Relaxed crystal structures

NaSnF3 (R3m), relaxed in r2SCAN:
{"group": "R3m", "cell": {"a": 6.313, "c": 7.656}, "sites": [["Na", "3a", 0, 0, 0], ["Sn", "3a", 0, 0, 0.4124], ["F", "9b", 0.1908, 0.8092, 0.9018]]}

PdSnF8 (C2/m), relaxed in r2SCAN:
{"group": "C2/m", "cell": {"a": 9.81, "b": 5.572, "c": 4.773, "beta": 90.66}, "sites": [["Pd", "2a", 0, 0, 0], ["Sn", "2d", 0, 0.5, 0.5], ["F", "4i", 0.1434, 0, 0.7387], ["F", "4i", 0.3387, 0, 0.2872], ["F", "8j", 0.0838, 0.2486, 0.2287]]}

PdF4 (Cmce), relaxed in r2SCAN:
{"group": "Cmce", "cell": {"a": 5.414, "b": 9.744, "c": 4.659}, "sites": [["Pd", "4a", 0, 0, 0], ["F", "8e", 0.25, 0.0845, 0.25], ["F", "8f", 0, 0.1556, 0.7613]]}

AgSnF8 (C2), relaxed in r2SCAN:
{"group": "I2", "cell": {"a": 6.919, "b": 5.673, "c": 6.847, "beta": 86.2}, "sites": [["Ag", "2a", 0, 0, 0], ["Sn", "2b", 0, 0.2826, 0.5], ["F", "4c", 0.0207, 0.0067, 0.3115], ["F", "4c", 0.2937, 0.2554, 0.5348], ["F", "4c", 0.1964, 0.2254, 0.9641], ["F", "4c", 0.0469, 0.4925, 0.2869]]}

AgSnF8 (C2/c), relaxed in r2SCAN:
{"group": "C2/c", "cell": {"a": 10.135, "b": 5.685, "c": 9.667, "beta": 87.21}, "sites": [["Ag", "4e", 0, 0.5212, 0.25], ["Sn", "4c", 0.25, 0.25, 0], ["F", "8f", 0.1696, 0.5153, 0.3709], ["F", "8f", 0.0824, 0.2713, 0.1288], ["F", "8f", 0.9233, 0.7493, 0.3683], ["F", "8f", 0.1718, 1.0022, 0.4062]]}

AgSnF8 (C2/m), relaxed in r2SCAN:
{"group": "C2/m", "cell": {"a": 9.811, "b": 5.79, "c": 4.827, "beta": 92.94}, "sites": [["Ag", "2a", 0, 0, 0], ["Sn", "2d", 0, 0.5, 0.5], ["F", "4i", 0.1525, 0, 0.2511], ["F", "4i", 0.3389, 0, 0.6973], ["F", "8j", 0.0823, 0.2529, 0.7627]]}

AuSnF8 (C2/c), relaxed in r2SCAN:
{"group": "C2/c", "cell": {"a": 10.197, "b": 5.694, "c": 9.71, "beta": 88.07}, "sites": [["Au", "4e", 0, 0.5042, 0.25], ["Sn", "4c", 0.25, 0.25, 0], ["F", "8f", 0.1709, 0.5007, 0.3801], ["F", "8f", 0.0823, 0.2568, 0.1287], ["F", "8f", 0.9227, 0.7332, 0.3673], ["F", "8f", 0.1723, -0.0137, 0.3936]]}

AuSnF8 (P1), no spin, relaxed in r2SCAN:
{"group": "P1", "cell": {"a": 7.243, "b": 4.981, "c": 7.943, "alpha": 92.7, "beta": 77.46, "gamma": 89.83}, "sites": [["Sn", "1a", 0, 0, 0], ["Sn", "1a", -0.0209, 0.0127, 0.5052], ["Au", "1a", 0.4073, 0.5052, 0.8685], ["Au", "1a", 0.3814, 0.4851, 0.3691], ["F", "1a", 0.0151, 0.1267, 0.2522], ["F", "1a", 0.0215, 0.8867, 0.7354], ["F", "1a", 0.2666, 0.8463, 0.9799], ["F", "1a", 0.1554, 0.3115, 0.8911], ["F", "1a", 0.7731, 0.1852, 0.0036], ["F", "1a", 0.9153, 0.6663, 0.0894], ["F", "1a", 0.2534, 0.1687, 0.488], ["F", "1a", 0.1385, 0.681, 0.3743], ["F", "1a", 0.7623, 0.8215, 0.485], ["F", "1a", 0.9082, 0.3615, 0.5998], ["F", "1a", 0.6373, 0.6878, 0.8496], ["F", "1a", 0.5309, 0.1934, 0.7538], ["F", "1a", 0.6095, 0.3085, 0.368], ["F", "1a", 0.5045, 0.7711, 0.2493], ["F", "1a", 0.3803, 0.6764, 0.583], ["F", "1a", 0.3742, 0.2921, 0.1572]]}

AgSnF8 (P2/c), relaxed in r2SCAN:
{"group": "P2/c", "cell": {"a": 4.857, "b": 5.684, "c": 10.112, "beta": 88.43}, "sites": [["Sn", "2a", 0, 0, 0], ["Ag", "2f", 0.5, 0.2568, 0.25], ["F", "4g", 0.7548, 0.2446, 0.4182], ["F", "4g", 0.2586, 0.0102, 0.3343], ["F", "4g", 0.7275, 0.4842, 0.1704], ["F", "4g", 0.7949, 0.7618, 0.4178]]}

AgSnF8 (Cc), relaxed in r2SCAN:
{"group": "Cc", "cell": {"a": 5.664, "b": 19.439, "c": 5.738, "beta": 118.5}, "sites": [["Ag", "4a", 0, 0.9391, 0], ["Sn", "4a", 0.5081, 0.184, -0.0175], ["F", "4a", 0.172, 0.0014, 0.3465], ["F", "4a", 0.8422, 0.8753, 0.6591], ["F", "4a", 0.6824, 0.2522, 0.2909], ["F", "4a", 0.3343, 0.1181, 0.6623], ["F", "4a", 0.6899, 0.9939, 0.8472], ["F", "4a", 0.8472, 0.879, 0.1467], ["F", "4a", 0.6673, 0.2313, 0.8045], ["F", "4a", 0.3409, 0.1357, 0.1475]]}

AuSnF8 (Cc), relaxed in r2SCAN:
{"group": "Cc", "cell": {"a": 5.657, "b": 19.475, "c": 5.76, "beta": 118.15}, "sites": [["Au", "4a", 0, 0.062, 0], ["Sn", "4a", 0.0082, 0.3134, 0.0074], ["F", "4a", 0.1658, 0.121, 0.8593], ["F", "4a", 0.1751, 0.3674, 0.856], ["F", "4a", 0.1759, 0.1275, 0.3496], ["F", "4a", 0.1769, 0.3771, 0.3383], ["F", "4a", 0.3011, 0.0035, 0.1547], ["F", "4a", 0.3143, 0.4968, 0.642], ["F", "4a", 0.3416, 0.2517, 0.1915], ["F", "4a", 0.3598, 0.2396, 0.6812]]}
